Relaxed structures: P63/mcm Ti5Si3(10-10) on I4/mmm BaO2(001)

3 cells of Ti5Si3(10-10) on 8 of BaO2(001), with [1-210] along [100]; the film is strained by +1.9% and −1.0% in the plane and −0.5% along its normal. The learned potential PET-MAD placed the film on the substrate, for up to three pairs of terminations. DFT then relaxed up to 6 Å on each side of the interface, with the rest of the substrate held and the rest of the film rigid, and the same atoms of each slab alone.

The interface (48 Ba, 96 O, 36 Si and 60 Ti atoms), relaxed in r2SCAN+rVV10:
240
Lattice="7.5807 0 0 0 15.1614 0 0 0 46.08" pbc="T T F"
O 3.787 3.781 6.939
O 7.577 3.781 6.939
O 3.787 7.572 6.939
O 7.577 7.572 6.939
O 3.787 11.362 6.939
O 7.577 11.362 6.939
O 3.787 15.152 6.939
O 7.577 15.152 6.939
Ba 1.89 1.881 7.697
Ba 5.68 1.881 7.697
Ba 1.89 5.672 7.697
Ba 5.68 5.672 7.697
Ba 1.89 9.462 7.697
Ba 5.68 9.462 7.697
Ba 1.89 13.252 7.697
Ba 5.68 13.252 7.697
O 3.784 3.783 8.432
O 7.574 3.783 8.432
O 3.784 7.573 8.432
O 7.574 7.573 8.432
O 3.784 11.364 8.432
O 7.574 11.364 8.432
O 3.784 15.154 8.432
O 7.574 15.154 8.432
O 1.892 1.896 10.335
O 5.683 1.896 10.335
O 1.892 5.687 10.335
O 5.683 5.687 10.335
O 1.892 9.477 10.335
O 5.683 9.477 10.335
O 1.892 13.268 10.335
O 5.683 13.268 10.335
Ba 3.787 3.784 11.077
Ba 7.577 3.784 11.077
Ba 3.787 7.574 11.077
Ba 7.577 7.574 11.077
Ba 3.787 11.365 11.077
Ba 7.577 11.365 11.077
Ba 3.787 15.155 11.077
Ba 7.577 15.155 11.077
O 1.895 1.895 11.814
O 5.686 1.895 11.814
O 1.895 5.686 11.814
O 5.686 5.686 11.814
O 1.895 9.476 11.814
O 5.686 9.476 11.814
O 1.895 13.266 11.814
O 5.686 13.266 11.814
O 0 0 13.731
O 3.79 0 13.731
O 0 3.79 13.731
O 3.79 3.79 13.731
O 0 7.581 13.731
O 3.79 7.581 13.731
O 0 11.371 13.731
O 3.79 11.371 13.731
Ba 1.895 1.895 14.476
Ba 5.686 1.895 14.476
Ba 1.895 5.686 14.476
Ba 5.686 5.686 14.476
Ba 1.895 9.476 14.476
Ba 5.686 9.476 14.476
Ba 1.895 13.266 14.476
Ba 5.686 13.266 14.476
O 0 0 15.221
O 3.79 0 15.221
O 0 3.79 15.221
O 3.79 3.79 15.221
O 0 7.581 15.221
O 3.79 7.581 15.221
O 0 11.371 15.221
O 3.79 11.371 15.221
O 1.895 1.895 17.137
O 5.686 1.895 17.137
O 1.895 5.686 17.137
O 5.686 5.686 17.137
O 1.895 9.476 17.137
O 5.686 9.476 17.137
O 1.895 13.266 17.137
O 5.686 13.266 17.137
Ba 0 0 17.882
Ba 3.79 0 17.882
Ba 0 3.79 17.882
Ba 3.79 3.79 17.882
Ba 0 7.581 17.882
Ba 3.79 7.581 17.882
Ba 0 11.371 17.882
Ba 3.79 11.371 17.882
O 1.895 1.895 18.627
O 5.686 1.895 18.627
O 1.895 5.686 18.627
O 5.686 5.686 18.627
O 1.895 9.476 18.627
O 5.686 9.476 18.627
O 1.895 13.266 18.627
O 5.686 13.266 18.627
O 0 0 20.544
O 3.79 0 20.544
O 0 3.79 20.544
O 3.79 3.79 20.544
O 0 7.581 20.544
O 3.79 7.581 20.544
O 0 11.371 20.544
O 3.79 11.371 20.544
Ba 5.693 5.686 21.069
Ba 5.679 13.266 21.07
Ba 1.896 1.895 21.303
Ba 1.895 9.476 21.303
Ba 5.686 1.895 21.423
Ba 1.856 5.685 21.387
Ba 5.686 9.476 21.423
Ba 1.934 13.266 21.386
O 7.514 3.825 22.025
O 3.837 3.854 22.009
O 3.837 7.518 22.009
O 7.514 7.546 22.025
O 3.857 11.406 22.025
O 7.534 11.433 22.009
O 3.857 15.126 22.025
O 7.535 15.099 22.01
O 1.797 5.686 23.946
O 1.988 13.266 23.945
O 5.684 1.895 24.056
O 5.684 9.475 24.056
O 1.898 1.895 24.153
O 1.897 9.476 24.152
Ba 0.146 0.055 24.505
Ba 3.65 3.734 24.505
Ba 3.648 7.636 24.505
Ba 0.146 11.316 24.506
Ba 3.72 0.092 24.682
Ba 0.075 3.698 24.682
Ba 0.074 7.672 24.682
Ba 3.72 11.278 24.681
O 1.91 4.239 26.66
O 1.909 7.129 26.66
O 1.887 11.819 26.66
O 1.888 14.71 26.66
O 6.763 5.683 26.875
O 4.614 13.264 26.877
O 6.623 0.547 26.994
O 4.755 3.239 26.994
O 4.755 8.128 26.994
O 6.623 10.819 26.994
Ti 1.03 5.684 27.665
Ti 2.768 13.264 27.665
Ti 0.809 0.448 27.882
Ti 2.988 3.337 27.882
Ti 2.988 8.029 27.882
Ti 0.809 10.918 27.882
Ti 5.689 1.893 28.126
Ti 5.689 9.473 28.126
Ti 5.793 4.442 28.277
Ti 5.793 6.924 28.277
Ti 5.585 12.023 28.276
Ti 5.585 14.505 28.277
Si 3.485 0.728 28.844
Si 0.312 3.058 28.844
Si 0.312 8.308 28.844
Si 3.485 10.639 28.844
Si 3.583 5.683 28.945
Si 0.214 13.264 28.944
Si 7.22 5.683 30.098
Si 4.158 13.263 30.097
Si 7.138 0.639 30.153
Si 4.24 3.147 30.152
Si 4.24 8.219 30.152
Si 7.138 10.728 30.152
Ti 1.899 1.893 30.48
Ti 1.91 4.411 30.46
Ti 1.91 6.955 30.46
Ti 1.899 9.473 30.479
Ti 1.887 11.992 30.46
Ti 1.887 14.536 30.46
Ti 4.774 0.622 31.13
Ti 6.603 3.163 31.13
Ti 6.603 8.203 31.13
Ti 4.774 10.743 31.13
Ti 4.859 5.683 31.182
Ti 6.519 13.264 31.181
Ti 0.037 0.637 32.634
Si 2.716 0.623 32.637
Ti 3.76 3.148 32.633
Si 1.081 3.162 32.637
Ti 0.071 5.684 32.615
Si 2.74 5.682 32.628
Si 1.081 8.207 32.637
Ti 3.76 8.216 32.633
Ti 0.037 10.731 32.634
Si 2.716 10.74 32.637
Si 1.057 13.265 32.628
Ti 3.726 13.263 32.614
Ti 4.759 0.625 34.234
Ti 6.619 3.16 34.233
Ti 4.759 5.679 34.234
Ti 6.619 8.214 34.233
Ti 4.759 10.733 34.234
Ti 6.619 13.268 34.233
Ti 1.899 1.892 34.77
Ti 1.897 4.42 34.772
Ti 1.899 6.946 34.77
Ti 1.897 9.474 34.772
Ti 1.899 12 34.77
Ti 1.897 14.528 34.772
Si 7.189 0.633 35.148
Si 4.187 3.155 35.145
Si 7.189 5.687 35.148
Si 4.187 8.209 35.145
Si 7.189 10.741 35.148
Si 4.187 13.263 35.145
Si 3.381 0.628 36.524
Si 0.412 3.153 36.526
Si 3.381 5.682 36.524
Si 0.412 8.207 36.526
Si 3.381 10.736 36.524
Si 0.412 13.261 36.526
Ti 5.685 1.891 36.89
Ti 5.687 4.419 36.888
Ti 5.685 6.945 36.89
Ti 5.687 9.473 36.888
Ti 5.685 11.999 36.89
Ti 5.687 14.527 36.888
Ti 0.95 0.627 37.454
Ti 2.849 3.154 37.453
Ti 0.95 5.681 37.454
Ti 2.849 8.208 37.453
Ti 0.95 10.734 37.454
Ti 2.849 13.262 37.453
Ti 3.926 0.63 38.948
Ti 7.448 3.159 38.949
Ti 3.926 5.684 38.948
Ti 7.448 8.213 38.949
Ti 3.926 10.737 38.948
Ti 7.448 13.266 38.949
Si 6.545 0.63 39.021
Si 4.832 3.158 39.025
Si 6.545 5.683 39.021
Si 4.832 8.212 39.025
Si 6.545 10.737 39.021
Si 4.832 13.266 39.025

The strained slab of P63/mcm Ti5Si3(10-10) alone (36 Si and 60 Ti atoms), relaxed in r2SCAN+rVV10:
96
Lattice="7.5807 0 0 0 15.1614 0 0 0 25.6" pbc="T T F"
Ti 0.865 0.628 7.305
Ti 2.938 3.155 7.304
Ti 0.865 5.682 7.305
Ti 2.938 8.209 7.304
Ti 0.865 10.735 7.305
Ti 2.938 13.262 7.304
Ti 5.692 1.891 7.712
Ti 5.692 4.418 7.712
Ti 5.692 6.945 7.712
Ti 5.692 9.472 7.712
Ti 5.692 11.999 7.712
Ti 5.692 14.525 7.712
Si 3.394 0.628 7.835
Si 0.409 3.155 7.835
Si 3.394 5.682 7.836
Si 0.409 8.209 7.835
Si 3.394 10.736 7.835
Si 0.409 13.262 7.835
Si 7.149 0.628 9.477
Si 4.235 3.155 9.477
Si 7.149 5.682 9.477
Si 4.235 8.208 9.477
Si 7.149 10.736 9.477
Si 4.235 13.262 9.477
Ti 1.902 1.891 9.725
Ti 1.902 4.418 9.724
Ti 1.902 6.945 9.725
Ti 1.902 9.472 9.724
Ti 1.902 11.999 9.725
Ti 1.902 14.526 9.724
Ti 4.729 0.627 10.317
Ti 6.655 3.155 10.317
Ti 4.729 5.681 10.317
Ti 6.655 8.209 10.316
Ti 4.729 10.735 10.317
Ti 6.655 13.262 10.317
Ti 0.048 0.628 11.929
Si 2.725 0.626 11.907
Si 1.078 3.156 11.907
Ti 3.754 3.154 11.928
Ti 0.048 5.682 11.929
Si 2.725 5.68 11.907
Si 1.078 8.21 11.907
Ti 3.754 8.207 11.928
Ti 0.048 10.736 11.929
Si 2.725 10.734 11.907
Si 1.078 13.263 11.907
Ti 3.754 13.261 11.928
Ti 4.762 0.624 13.512
Ti 6.622 3.159 13.51
Ti 4.762 5.678 13.512
Ti 6.622 8.212 13.51
Ti 4.762 10.731 13.512
Ti 6.622 13.266 13.51
Ti 1.902 1.891 14.048
Ti 1.9 4.419 14.049
Ti 1.902 6.944 14.048
Ti 1.9 9.473 14.049
Ti 1.902 11.998 14.048
Ti 1.9 14.527 14.049
Si 7.192 0.631 14.425
Si 4.19 3.153 14.423
Si 7.192 5.685 14.425
Si 4.19 8.207 14.423
Si 7.192 10.739 14.425
Si 4.19 13.261 14.423
Si 3.384 0.626 15.802
Si 0.415 3.151 15.803
Si 3.384 5.68 15.802
Si 0.415 8.205 15.803
Si 3.384 10.734 15.802
Si 0.415 13.259 15.803
Ti 5.688 1.889 16.167
Ti 5.69 4.417 16.165
Ti 5.688 6.943 16.167
Ti 5.69 9.471 16.165
Ti 5.688 11.997 16.167
Ti 5.69 14.525 16.165
Ti 0.953 0.625 16.731
Ti 2.852 3.153 16.731
Ti 0.953 5.679 16.731
Ti 2.852 8.207 16.731
Ti 0.953 10.733 16.731
Ti 2.852 13.26 16.731
Ti 3.929 0.628 18.226
Ti 7.451 3.157 18.226
Ti 3.929 5.682 18.226
Ti 7.451 8.211 18.226
Ti 3.929 10.736 18.226
Ti 7.451 13.265 18.226
Si 6.548 0.628 18.298
Si 4.835 3.156 18.302
Si 6.548 5.682 18.298
Si 4.835 8.21 18.302
Si 6.548 10.736 18.298
Si 4.835 13.264 18.302
